Relaxed structures from a DFT study of the reaction Si-N + CH3OH → Si-OCH3 + H-N of one molecule with one Si-N bond in hydrogenated amorphous silicon carbonitride (SiCN:H) with 39% H (modelled as Si36N22C28H54)

They can include metastable forms, forms that only their symmetry keeps from distorting, and reference structures, such as a clean host or a free molecule. Many lattices were held, and may come from another functional. Learned potentials proposed many of the starting structures, and made any amorphous part.

A cell of the film with the gas or its products, at a minimum along the reaction's path (29 C, 58 H, 22 N, 1 O and 36 Si atoms), relaxed in r2SCAN+rVV10:
146
Lattice="11.5693 0.2679 -0.4327 0.2692 11.4984 0.0281 -0.4302 0.0328 11.6362" pbc="T T T"
C 7.873 11.244 0.093
Si 8.819 1.155 0.3
H 8.27 3.571 0.276
C 5.348 7.041 0.284
N 4.954 3.143 0.377
H 0.398 3.614 0.558
H 0.477 5.504 0.594
H 11.388 8.626 0.715
H 3.546 9.905 0.692
C 0.184 2.569 0.766
Si 3.408 3.832 0.934
C 8.012 2.763 0.98
H 6.158 7 1.021
H 4.791 10.975 1.046
H 11.016 2.859 1.135
Si 3.661 6.943 1.058
C 0.713 8.995 1.118
C 5.054 0.413 1.211
Si 1.763 1.658 1.178
Si 0.341 10.827 1.186
C 10.164 0.455 1.547
Si 6.267 3.239 1.543
N 1.513 0.071 1.805
Si 6.99 11.195 1.79
H 10.708 1.346 1.891
H 8.574 3.013 1.899
H 6.408 4.67 1.924
O 8.283 7.91 1.94
C 3.351 5.352 1.953
H 9.254 6.12 2.047
C 2.902 2.554 2.259
H 3.961 9.117 2.308
H 11.555 6.998 2.394
H 5.911 9.143 2.398
H 4.27 5.203 2.548
C 3.449 8.163 2.484
H 7.848 8.548 2.537
Si 4.309 1.388 2.59
C 8.722 6.805 2.716
Si 1.626 8.573 2.7
N 6.38 9.918 2.874
N 7.777 0.506 2.954
N 5.714 2.36 2.962
H 7.878 6.26 3.167
Si 9.68 11.402 3.219
H 9.645 9.921 3.3
Si 2.104 5.608 3.421
C 0.893 7.015 3.368
H 9.411 7.117 3.513
Si 2.115 11.457 3.513
H 5.609 6.88 3.637
N 1.455 9.902 3.812
C 3.654 0.207 3.898
Si 2.084 2.781 3.898
N 1.135 4.232 3.904
Si 6.87 1.576 3.98
Si 4.282 7.442 4.035
N 1.036 1.386 4.13
Si 5.371 10.501 4.239
H 7.313 3.752 4.265
H 0.604 7.143 4.421
N 7.722 2.897 4.644
N 3.324 6.041 4.644
H 10.776 5.847 4.702
H 1.17 9.621 4.738
N 10.262 0.361 4.758
Si 11.371 1.707 4.893
N 10.497 3.213 4.91
H 5.44 4.545 4.952
C 5.918 0.496 5.146
Si -0.017 4.337 5.248
C 4.746 8.926 5.152
H 9.541 8.764 5.259
C 3.229 2.893 5.432
Si 4.161 1.179 5.454
Si 4.06 4.656 5.491
H 8.572 5.721 5.534
H 3.869 9.232 5.742
Si 8.953 3.26 5.783
H 5.512 8.58 5.864
H 8.336 9.887 5.896
H 6.528 0.332 6.043
C 9.325 9.452 6.083
H 1.523 10.264 6.226
Si 10.649 10.759 6.224
H 0.784 8.643 6.31
C 8.656 5.008 6.361
N 0.945 4.327 6.69
N 0.737 1.567 6.792
H 1.496 5.176 6.826
C 0.784 9.647 6.758
N 3.819 0.407 6.947
Si 1.909 2.894 6.868
H 7.711 5.036 6.919
H 9.449 5.361 7.03
H 9.273 8.863 7.005
H 4.52 10.981 7.011
N 8.526 2.233 7.172
N 4.076 5.058 7.17
H 7.568 2.582 7.322
H 4.189 6.03 7.438
H 5.498 3.01 7.95
C 10.627 11.631 7.913
H 7.196 11.125 7.951
Si 0.329 0.964 8.346
H 2.877 8.765 8.306
Si 8.807 1.057 8.415
Si 4.325 3.841 8.373
Si 1.659 9.627 8.407
Si 3.295 0.898 8.495
C 2.818 2.734 8.48
H 0.692 6.197 8.723
N 7.752 11.466 8.731
H 11.216 5.127 8.799
C 2.048 11.387 8.889
H 9.267 8.743 9.184
H 5.574 1.234 9.313
H 10.827 6.808 9.253
Si 10.898 10.481 9.438
N 0.187 2.293 9.522
C 0.069 5.821 9.54
H 4.667 4.508 9.645
N 0.61 9.012 9.675
C 4.667 0.826 9.768
H 6.648 9.417 9.861
Si 1.783 2.82 10.047
C 9.398 9.495 9.978
H 5.167 11.268 10.004
H 8.521 2.801 10.079
Si 7.772 10.365 10.115
C 8.995 1.811 10.171
Si 10.796 1.963 10.436
H 3.566 9.582 10.641
Si 1.902 11.391 10.718
H 9.643 8.933 10.886
N 1.998 4.199 11.111
Si 1.037 5.652 11.109
C 0.04 11.418 11.087
H 6.355 0.339 11.224
H 5.055 6.237 11.224
Si 1.352 8.645 11.238
C 2.308 1.503 11.252
H 5.039 8 11.348
C 2.745 9.851 11.315
Si 4.144 1.528 11.424
N 1.987 7.056 11.442

A cell of the film with the gas or its products, at a minimum along the reaction's path (29 C, 58 H, 22 N, 1 O and 36 Si atoms), relaxed in r2SCAN+rVV10:
146
Lattice="11.5693 0.2679 -0.4327 0.2692 11.4984 0.0281 -0.4302 0.0328 11.6362" pbc="T T T"
H 5.561 7.995 -0.065
C 7.875 11.187 0.126
Si 8.815 1.106 0.328
H 8.267 3.519 0.304
N 4.953 3.106 0.41
C 5.371 7.016 0.391
H 0.396 3.574 0.586
H 0.47 5.482 0.598
H 11.417 8.568 0.71
H 3.554 9.866 0.718
C 0.181 2.529 0.795
C 8.008 2.712 1.008
Si 3.406 3.792 0.968
H 8.092 7.821 1.017
Si 3.655 6.906 1.103
C 0.728 8.955 1.137
H 4.792 10.933 1.074
C 5.056 0.37 1.243
Si 1.761 1.619 1.206
H 11.015 2.819 1.165
H 6.11 6.849 1.183
Si 0.343 10.785 1.212
C 10.161 0.408 1.574
Si 6.267 3.197 1.577
H 9.239 6.587 1.585
C 8.824 7.577 1.801
H 9.634 8.319 1.757
Si 6.99 11.148 1.829
H 10.707 1.3 1.913
H 8.574 2.961 1.925
N 1.781 11.529 1.86
H 6.423 4.626 1.963
C 3.346 5.312 1.987
C 2.9 2.513 2.289
H 3.954 9.078 2.346
H 11.54 6.956 2.432
H 5.924 9.084 2.447
C 3.44 8.125 2.524
Si 4.305 1.345 2.62
H 4.263 5.164 2.586
Si 1.621 8.532 2.732
N 6.381 9.87 2.915
N 7.775 0.466 2.985
N 5.709 2.317 2.993
O 8.237 7.52 3.091
H 7.764 8.363 3.243
H 9.636 9.886 3.338
Si 9.678 11.365 3.252
C 0.882 6.977 3.397
Si 2.093 5.569 3.453
Si 2.108 11.418 3.542
H 5.594 6.834 3.683
N 1.439 9.865 3.837
C 3.647 0.165 3.928
Si 2.077 2.742 3.926
N 1.126 4.19 3.925
Si 6.865 1.536 4.013
Si 4.272 7.4 4.076
N 1.031 1.347 4.157
H 7.332 3.712 4.271
Si 5.363 10.459 4.275
H 0.595 7.106 4.45
N 7.715 2.856 4.675
H 10.753 5.807 4.698
N 3.306 6.001 4.68
N 10.261 0.32 4.787
H 1.13 9.59 4.757
Si 11.366 1.671 4.921
N 10.489 3.171 4.934
H 5.428 4.506 4.978
C 5.912 0.456 5.177
C 4.734 8.888 5.191
Si -0.033 4.303 5.264
H 9.51 8.731 5.263
Si 4.155 1.143 5.482
C 3.22 2.855 5.46
Si 4.051 4.618 5.519
H 8.549 5.673 5.511
Si 8.947 3.228 5.808
H 3.859 9.199 5.781
H 5.5 8.541 5.903
H 8.335 9.844 5.969
H 6.519 0.293 6.075
C 9.33 9.404 6.109
H 1.529 10.221 6.247
Si 10.65 10.713 6.25
H 0.79 8.601 6.341
C 8.642 4.982 6.358
N 0.932 4.294 6.706
N 0.732 1.532 6.82
H 1.483 5.144 6.838
C 0.79 9.608 6.784
Si 1.899 2.863 6.894
H 7.699 5.013 6.918
N 3.819 0.374 6.978
H 9.433 5.358 7.016
H 9.307 8.795 7.019
H 4.527 10.952 7.047
N 8.526 2.202 7.205
N 4.067 5.024 7.198
H 7.573 2.56 7.366
H 4.18 5.998 7.459
C 10.628 11.591 7.938
H 5.496 2.988 8.001
H 7.204 11.075 7.976
H 2.887 8.736 8.331
Si 0.327 0.927 8.373
Si 8.808 1.017 8.44
Si 4.315 3.816 8.408
Si 1.667 9.594 8.43
Si 3.293 0.869 8.524
C 2.811 2.704 8.508
H 0.748 6.161 8.737
H 11.254 5.098 8.792
N 7.754 11.423 8.758
C 2.05 11.353 8.916
H 10.867 6.783 9.236
H 9.274 8.705 9.2
H 5.574 1.203 9.344
C 0.108 5.789 9.542
Si 10.906 10.443 9.461
N 0.185 2.254 9.553
H 4.642 4.491 9.68
N 0.62 8.976 9.7
C 4.668 0.795 9.797
H 6.659 9.367 9.887
C 9.405 9.451 9.998
H 5.165 11.235 10.026
Si 1.78 2.782 10.078
H 8.516 2.752 10.109
Si 7.779 10.322 10.138
C 8.993 1.764 10.2
Si 10.794 1.922 10.466
H 3.583 9.552 10.666
Si 1.906 11.355 10.745
H 9.666 8.884 10.898
N 1.997 4.16 11.145
Si 1.047 5.619 11.127
C 0.043 11.377 11.114
H 6.348 0.272 11.259
C 2.309 1.466 11.282
H 5.096 6.285 11.256
Si 1.369 8.61 11.259
C 2.759 9.817 11.338
Si 4.146 1.491 11.456
N 2.003 7.019 11.468

A cell of the film with the gas or its products, at a minimum along the reaction's path (29 C, 58 H, 22 N, 1 O and 36 Si atoms), relaxed in r2SCAN+rVV10:
146
Lattice="11.5693 0.2679 -0.4327 0.2692 11.4984 0.0281 -0.4302 0.0328 11.6362" pbc="T T T"
Si 4.645 1.277 -0.161
C 7.889 11.593 -0.021
H 5.68 8.004 0.091
C 5.32 6.977 0.229
Si 8.937 1.28 0.339
N 5.063 2.935 0.443
H 8.38 3.691 0.515
H 0.496 5.353 0.547
H 0.557 3.556 0.655
H 11.358 8.584 0.73
H 3.502 9.786 0.69
C 0.31 2.515 0.832
H 6.08 6.42 0.787
Si 3.527 3.697 0.968
Si 3.659 6.866 1.071
H 8.727 7.573 1.11
C 0.692 8.939 1.136
H 4.761 10.71 1.117
Si 1.855 1.552 1.213
C 8.153 2.82 1.151
H 11.134 2.811 1.192
O 7.838 9.4 1.197
Si 0.367 10.784 1.202
C 5.369 11.603 1.279
C 10.232 0.455 1.578
Si 6.347 3.088 1.647
Si 7.174 10.904 1.615
C 8.155 8.175 1.827
N 1.835 11.465 1.861
H 10.82 1.301 1.958
C 3.425 5.252 1.957
H 8.669 3.03 2.104
H 6.333 4.513 2.09
H 7.269 7.592 2.105
C 3.02 2.412 2.296
H 3.958 9.035 2.335
H 11.579 6.871 2.36
C 3.451 8.079 2.519
Si 4.394 1.168 2.606
H 4.338 5.168 2.572
H 8.777 8.321 2.72
Si 1.617 8.489 2.705
H 5.852 8.903 2.757
N 5.816 2.097 2.994
N 8.093 11.66 3.018
N 6.255 9.727 3.207
Si 9.783 11.299 3.219
C 0.915 6.9 3.334
H 9.973 9.828 3.298
Si 2.142 5.495 3.393
Si 2.115 11.358 3.549
H 7.11 9.393 3.661
H 5.595 6.896 3.8
N 1.446 9.802 3.839
Si 2.144 2.67 3.902
N 1.189 4.117 3.86
C 3.637 0.103 3.961
Si 6.943 1.26 3.997
Si 4.211 7.373 4.128
N 1.065 1.298 4.15
H 0.623 7.011 4.388
Si 5.203 10.384 4.49
H 10.838 5.782 4.623
N 7.789 2.572 4.702
H 7.075 3.308 4.653
N 3.309 5.931 4.664
H 1.108 9.528 4.749
N 10.268 0.329 4.792
N 10.532 3.167 4.834
Si 11.395 1.662 4.904
H 5.441 4.445 4.885
H 8.455 5.562 5.034
C 5.9 0.341 5.243
Si 0.032 4.266 5.191
C 4.516 8.817 5.348
H 9.431 8.812 5.297
Si 4.168 1.118 5.495
C 3.255 2.815 5.453
Si 4.084 4.559 5.492
Si 9.002 3.225 5.724
H 3.586 9.069 5.875
C 8.535 5.017 5.981
H 8.274 9.959 6.004
H 5.226 8.45 6.107
C 9.254 9.487 6.142
H 6.462 0.242 6.174
H 1.467 10.183 6.243
H 0.685 8.58 6.347
Si 10.622 10.755 6.274
H 7.554 5.06 6.473
N 0.982 4.278 6.648
H 9.253 5.551 6.613
N 0.746 1.539 6.809
H 1.522 5.136 6.773
C 0.724 9.586 6.791
Si 1.935 2.844 6.887
N 3.781 0.321 6.96
H 4.451 10.883 7.025
H 9.211 8.877 7.052
N 4.171 4.953 7.167
N 8.9 2.583 7.364
H 4.254 5.924 7.45
H 5.557 2.866 7.897
H 8.752 3.415 7.939
H 7.35 11.287 7.854
C 10.625 11.649 7.946
H 2.797 8.659 8.34
Si 0.352 0.935 8.366
Si 4.416 3.712 8.357
Si 1.603 9.555 8.434
Si 3.296 0.805 8.517
Si 8.891 1.225 8.459
C 2.871 2.658 8.488
H 0.872 6.094 8.723
N 7.783 11.695 8.677
C 2.038 11.31 8.898
H -0.21 4.755 9.147
H 10.967 6.702 9.188
H 5.556 1.144 9.303
H 9.146 8.807 9.32
C 0.206 5.704 9.5
Si 10.865 10.488 9.469
N 0.289 2.257 9.558
H 4.788 4.363 9.632
N 0.535 8.963 9.701
C 4.672 0.7 9.768
H 6.616 9.669 9.814
C 9.311 9.629 10.035
H 5.206 11.143 9.958
Si 1.891 2.735 10.081
Si 7.735 10.621 10.083
C 9.113 1.957 10.218
H 8.723 2.987 10.169
Si 10.904 1.965 10.48
H 3.545 9.457 10.648
Si 1.916 11.31 10.727
H 4.807 6.547 10.875
H 9.491 9.152 11.004
N 2.12 4.108 11.146
Si 1.102 5.53 11.111
C 0.065 11.392 11.113
H 6.49 0.872 11.185
Si 1.306 8.565 11.247
C 2.378 1.389 11.282
C 2.717 9.743 11.308
N 1.959 6.98 11.485

A cell of the film after the reaction (29 C, 58 H, 22 N, 1 O and 36 Si atoms), relaxed in r2SCAN+rVV10:
146
Lattice="11.5693 0.2679 -0.4327 0.2692 11.4984 0.0281 -0.4302 0.0328 11.6362" pbc="T T T"
C 7.905 11.612 -0.084
H 5.705 8.028 0.048
C 5.335 7.003 0.162
Si 8.951 1.303 0.273
N 5.077 2.958 0.376
H 8.39 3.711 0.44
H 0.52 5.374 0.503
H 0.57 3.578 0.589
H 3.517 9.807 0.623
H 6.089 6.425 0.707
H 11.372 8.607 0.666
C 0.323 2.537 0.765
Si 3.541 3.72 0.903
Si 3.674 6.889 1.004
H 8.735 7.591 1.042
H 4.776 10.732 1.05
Si 1.869 1.575 1.148
C 8.166 2.843 1.081
H 11.148 2.832 1.125
C 0.707 8.962 1.07
O 7.847 9.418 1.13
Si 0.381 10.808 1.136
C 5.114 0.126 1.185
C 10.246 0.479 1.512
Si 6.361 3.11 1.579
Si 7.188 10.924 1.551
C 8.165 8.193 1.76
N 1.849 11.488 1.797
H 10.834 1.325 1.893
C 3.44 5.276 1.891
H 8.683 3.058 2.033
H 6.348 4.534 2.024
H 7.28 7.61 2.041
C 3.034 2.435 2.23
H 11.596 6.893 2.292
H 3.972 9.058 2.268
Si 4.408 1.19 2.54
H 4.354 5.192 2.505
C 3.466 8.102 2.452
Si 1.632 8.512 2.639
H 8.79 8.339 2.651
H 5.861 8.929 2.689
N 5.83 2.119 2.925
N 8.106 11.68 2.952
N 6.268 9.75 3.141
H 9.989 9.851 3.235
Si 9.797 11.323 3.154
Si 2.157 5.518 3.328
C 0.93 6.923 3.268
Si 2.13 11.38 3.484
H 7.122 9.411 3.594
H 5.61 6.919 3.734
Si 2.16 2.693 3.838
N 1.205 4.141 3.797
N 1.462 9.825 3.774
C 3.653 0.127 3.897
Si 6.958 1.285 3.929
N 1.081 1.322 4.085
Si 4.227 7.397 4.061
H 0.636 7.034 4.321
Si 5.219 10.409 4.426
H 7.116 3.353 4.528
N 7.811 2.602 4.615
H 10.853 5.805 4.561
N 3.326 5.955 4.598
N 10.283 0.355 4.726
H 1.134 9.547 4.686
N 10.55 3.191 4.776
H 5.458 4.47 4.821
H 8.462 5.583 4.969
Si 0.049 4.291 5.131
C 5.917 0.367 5.178
H 9.442 8.826 5.25
Si -0.157 1.418 5.272
C 4.533 8.84 5.282
Si 4.184 1.143 5.43
C 3.271 2.839 5.388
Si 4.101 4.583 5.427
Si 9.014 3.247 5.655
H 3.605 9.093 5.813
C 8.548 5.038 5.916
H 8.286 10.008 5.895
H 5.245 8.472 6.039
H 6.478 0.271 6.11
C 9.254 9.525 6.073
H 1.474 10.205 6.176
Si 10.633 10.781 6.208
H 0.691 8.602 6.284
H 7.569 5.084 6.413
H 9.271 5.571 6.544
N 1.002 4.305 6.585
N 0.765 1.563 6.744
H 1.547 5.161 6.705
C 0.732 9.609 6.726
Si 1.952 2.869 6.823
N 3.802 0.345 6.896
H 9.176 8.939 6.995
H 4.49 10.915 6.966
N 4.187 4.978 7.102
N 8.887 2.595 7.291
H 4.261 5.949 7.384
H 5.577 2.897 7.841
H 8.573 3.405 7.832
H 7.369 11.302 7.791
C 10.641 11.677 7.879
Si 0.369 0.96 8.301
Si 4.43 3.74 8.296
H 2.809 8.681 8.27
Si 8.903 1.246 8.394
C 2.888 2.682 8.424
Si 1.617 9.579 8.366
Si 3.312 0.829 8.452
N 7.53 0.212 8.589
H 11.323 5.044 8.695
H 0.861 6.075 8.658
C 2.054 11.333 8.832
H 10.982 6.743 9.141
H 5.571 1.165 9.239
H 9.162 8.834 9.241
Si 10.879 10.513 9.403
N 0.305 2.28 9.493
C 0.199 5.721 9.454
H 4.798 4.396 9.569
N 0.549 8.987 9.634
C 4.687 0.721 9.704
H 6.631 9.684 9.756
H 5.221 11.164 9.893
Si 1.906 2.758 10.016
C 9.327 9.647 9.965
Si 7.751 10.637 10.022
H 8.745 3.012 10.101
C 9.127 1.979 10.151
Si 10.918 1.987 10.413
H 3.558 9.479 10.581
Si 1.931 11.333 10.661
H 4.817 6.597 10.798
H 9.512 9.157 10.927
C 0.08 11.414 11.047
H 6.506 0.889 11.119
N 2.134 4.131 11.082
Si 1.113 5.552 11.055
C 2.393 1.412 11.217
Si 1.319 8.588 11.18
C 2.732 9.765 11.241
Si 4.229 1.332 11.41
N 1.972 7.003 11.419

A cell of the film after the gas was taken out (28 C, 54 H, 22 N and 36 Si atoms), relaxed in r2SCAN+rVV10:
140
Lattice="11.5693 0.2679 -0.4327 0.2692 11.4984 0.0281 -0.4302 0.0328 11.6362" pbc="T T T"
H 5.523 8.026 -0.166
C 7.87 11.217 0.098
Si 8.808 1.14 0.297
H 8.257 3.554 0.258
C 5.368 7.061 0.33
N 4.951 3.149 0.376
H 0.391 3.614 0.55
H 0.472 5.522 0.568
H 11.404 8.615 0.702
H 3.551 9.91 0.692
C 0.177 2.569 0.761
Si 3.404 3.832 0.934
C 8.002 2.75 0.968
H 11.012 2.86 1.132
Si 3.661 6.947 1.07
H 6.139 6.941 1.1
C 0.72 8.995 1.113
H 4.795 10.976 1.053
C 5.057 0.416 1.215
Si 1.758 1.661 1.175
Si 0.34 10.827 1.182
C 10.158 0.449 1.541
Si 6.265 3.236 1.542
N 1.509 0.073 1.802
Si 6.985 11.177 1.805
H 10.699 1.343 1.881
H 8.572 3.004 1.881
H 6.423 4.667 1.922
C 3.349 5.352 1.953
C 2.896 2.555 2.257
H 3.994 9.103 2.311
H 11.542 7.006 2.408
C 3.448 8.168 2.489
Si 4.304 1.39 2.59
H 4.264 5.199 2.553
H 6.166 8.995 2.571
Si 1.629 8.579 2.7
N 7.775 0.525 2.947
N 6.364 9.936 2.9
N 5.704 2.368 2.963
Si 9.669 11.403 3.215
H 9.616 9.919 3.281
Si 2.097 5.61 3.418
C 0.889 7.022 3.368
Si 2.11 11.462 3.51
H 5.603 6.89 3.653
N 1.442 9.908 3.808
C 3.644 0.212 3.899
Si 2.076 2.784 3.895
N 1.126 4.234 3.894
Si 6.861 1.582 3.98
Si 4.27 7.448 4.044
N 1.027 1.39 4.124
Si 5.359 10.5 4.242
H 7.302 3.76 4.269
H 0.615 7.151 4.425
N 7.707 2.905 4.65
N 3.313 6.043 4.643
H 10.75 5.841 4.668
H 1.145 9.63 4.731
N 10.259 0.352 4.752
Si 11.363 1.705 4.888
N 10.484 3.207 4.901
H 5.43 4.548 4.961
C 5.907 0.505 5.146
Si -0.035 4.336 5.231
H 9.546 8.759 5.245
C 4.725 8.931 5.163
C 3.217 2.899 5.43
Si 4.153 1.187 5.452
Si 4.047 4.66 5.492
H 8.567 5.719 5.55
H 3.843 9.241 5.743
Si 8.945 3.257 5.781
H 5.483 8.588 5.885
H 8.343 9.872 5.899
H 6.517 0.342 6.042
C 9.335 9.44 6.076
H 1.53 10.264 6.221
Si 10.652 10.752 6.218
H 0.796 8.642 6.309
C 8.661 5.002 6.373
N 0.925 4.33 6.676
N 0.728 1.568 6.788
H 1.477 5.18 6.809
C 0.793 9.647 6.755
N 3.813 0.415 6.946
Si 1.895 2.9 6.863
H 7.725 5.029 6.945
H 9.465 5.348 7.032
H 9.292 8.844 6.994
H 4.511 10.989 7.009
N 8.518 2.217 7.163
N 4.055 5.068 7.17
H 7.555 2.556 7.306
H 4.167 6.042 7.433
H 7.192 11.113 7.948
C 10.628 11.625 7.907
H 5.489 3.032 7.964
Si 0.325 0.964 8.343
H 2.887 8.773 8.304
Si 8.805 1.046 8.409
Si 4.308 3.857 8.377
Si 1.667 9.632 8.403
Si 3.291 0.908 8.493
C 2.806 2.743 8.476
H 0.752 6.204 8.706
N 7.751 11.453 8.726
H 11.258 5.14 8.762
C 2.048 11.392 8.888
H 10.869 6.825 9.204
H 9.275 8.742 9.167
H 5.573 1.245 9.314
Si 10.905 10.479 9.432
N 0.18 2.293 9.521
C 0.11 5.833 9.511
H 4.638 4.529 9.649
N 0.62 9.013 9.672
C 4.666 0.836 9.766
H 6.657 9.399 9.853
Si 1.776 2.821 10.047
C 9.404 9.488 9.968
H 5.165 11.276 9.995
H 8.507 2.782 10.073
Si 7.775 10.355 10.108
C 8.988 1.796 10.166
Si 10.789 1.96 10.434
H 3.575 9.591 10.641
Si 1.903 11.395 10.717
H 9.666 8.919 10.866
N 1.996 4.201 11.111
Si 1.048 5.66 11.097
C 0.04 11.416 11.084
H 6.341 0.298 11.234
H 5.088 6.305 11.22
Si 1.364 8.649 11.235
C 2.306 1.506 11.251
C 2.753 9.858 11.315
Si 4.145 1.531 11.426
N 2.004 7.06 11.44

A cell of the film with the gas or its products, at a minimum along the reaction's path (29 C, 58 H, 22 N, 1 O and 36 Si atoms), relaxed in r2SCAN+rVV10:
146
Lattice="11.5693 0.2679 -0.4327 0.2692 11.4984 0.0281 -0.4302 0.0328 11.6362" pbc="T T T"
C 7.901 11.032 0.084
Si 8.842 0.952 0.282
H 8.316 3.37 0.281
C 5.399 6.868 0.303
N 4.987 2.956 0.371
H 0.425 3.434 0.545
H 0.517 5.328 0.587
H 11.444 8.428 0.698
H 3.59 9.71 0.679
C 0.213 2.389 0.758
Si 3.443 3.647 0.926
C 8.034 2.549 0.959
H 11.043 2.693 1.124
Si 3.7 6.759 1.056
H 6.172 6.788 1.075
C 0.758 8.811 1.102
H 4.814 10.789 1.058
C 5.082 0.224 1.218
Si 1.792 1.48 1.17
Si 0.379 10.641 1.17
C 10.197 0.262 1.524
Si 6.306 3.05 1.533
H 9.067 7.041 1.791
Si 7.01 10.991 1.788
N 1.813 11.389 1.822
H 10.736 1.162 1.855
H 8.596 2.775 1.881
H 6.457 4.482 1.907
C 3.391 5.165 1.944
C 2.932 2.374 2.252
H 4.087 8.885 2.287
O 9.466 5.155 2.43
H 11.602 6.798 2.385
H 4.31 5.017 2.539
C 3.493 7.982 2.473
Si 4.339 1.212 2.585
C 8.866 6.421 2.671
Si 1.677 8.395 2.686
H 7.779 6.344 2.805
N 6.312 9.742 2.828
N 7.823 0.329 2.938
N 5.745 2.18 2.957
H 9.149 4.518 3.09
H 6.907 8.957 3.098
Si 9.719 11.226 3.2
H 9.668 9.738 3.274
Si 2.145 5.431 3.411
C 0.937 6.839 3.353
H 9.303 6.921 3.549
Si 2.143 11.279 3.502
H 5.655 6.702 3.645
N 1.484 9.724 3.798
Si 2.116 2.607 3.891
N 1.177 4.059 3.903
C 3.948 11.532 3.92
Si 6.909 1.391 3.961
Si 4.323 7.27 4.022
N 1.068 1.211 4.119
Si 5.374 10.328 4.224
H 0.649 6.967 4.406
H 7.13 3.528 4.505
N 7.769 2.735 4.597
N 3.368 5.862 4.634
H 10.827 5.693 4.735
H 1.21 9.435 4.725
N 10.562 11.682 4.771
N 10.526 3.042 4.893
H 5.473 4.366 4.959
C 5.945 0.332 5.141
Si 0.02 4.173 5.237
H 9.586 8.587 5.237
C 4.779 8.748 5.153
Si -0.166 1.266 5.313
Si 4.196 1.008 5.449
C 3.261 2.717 5.426
Si 4.086 4.481 5.489
H 8.571 5.543 5.485
H 3.904 9.045 5.749
Si 8.985 3.086 5.766
H 5.546 8.406 5.867
H 8.376 9.701 5.895
C 9.369 9.268 6.067
H 6.819 11.669 6.069
H 1.563 10.089 6.212
Si 10.689 10.58 6.21
C 8.657 4.838 6.321
H 0.825 8.466 6.296
N 0.974 4.144 6.686
C 0.825 9.471 6.744
N 0.766 1.39 6.781
H 1.516 4.996 6.834
N 3.852 0.231 6.94
Si 1.941 2.715 6.861
H 7.706 4.864 6.87
H 9.439 5.21 6.992
H 9.328 8.672 6.985
H 4.545 10.802 6.998
N 8.575 2.083 7.179
N 4.107 4.882 7.167
H 7.636 2.465 7.366
H 4.204 5.856 7.435
H 5.531 2.838 7.948
H 7.204 10.972 7.94
C 10.662 11.451 7.897
Si 0.363 0.786 8.337
H 2.918 8.59 8.29
Si 8.844 0.878 8.402
Si 4.354 3.666 8.372
Si 1.699 9.45 8.393
Si 3.33 0.72 8.489
C 2.851 2.555 8.473
H 0.741 6.006 8.713
N 7.787 11.286 8.712
H 11.255 4.944 8.792
C 2.084 11.209 8.879
H 10.875 6.63 9.236
H 9.309 8.562 9.157
H 5.609 1.053 9.317
Si 10.938 10.301 9.422
N 0.221 2.11 9.517
C 0.114 5.637 9.53
H 4.693 4.333 9.644
N 0.65 8.831 9.66
C 4.702 0.642 9.766
H 6.687 9.226 9.821
Si 1.817 2.637 10.043
C 9.434 9.312 9.954
H 5.198 11.081 9.993
H 8.549 2.605 10.075
Si 7.804 10.179 10.088
C 9.028 1.617 10.16
Si 10.829 1.78 10.43
H 3.607 9.402 10.625
Si 1.94 11.21 10.71
H 9.693 8.748 10.856
N 2.034 4.016 11.105
Si 1.076 5.471 11.104
C 0.077 11.234 11.073
C 2.342 1.32 11.247
H 5.125 6.093 11.214
Si 1.398 8.462 11.223
C 2.787 9.67 11.302
H 6.643 11.618 11.251
Si 4.178 1.34 11.425
N 2.035 6.873 11.43
H 5.11 7.856 11.422
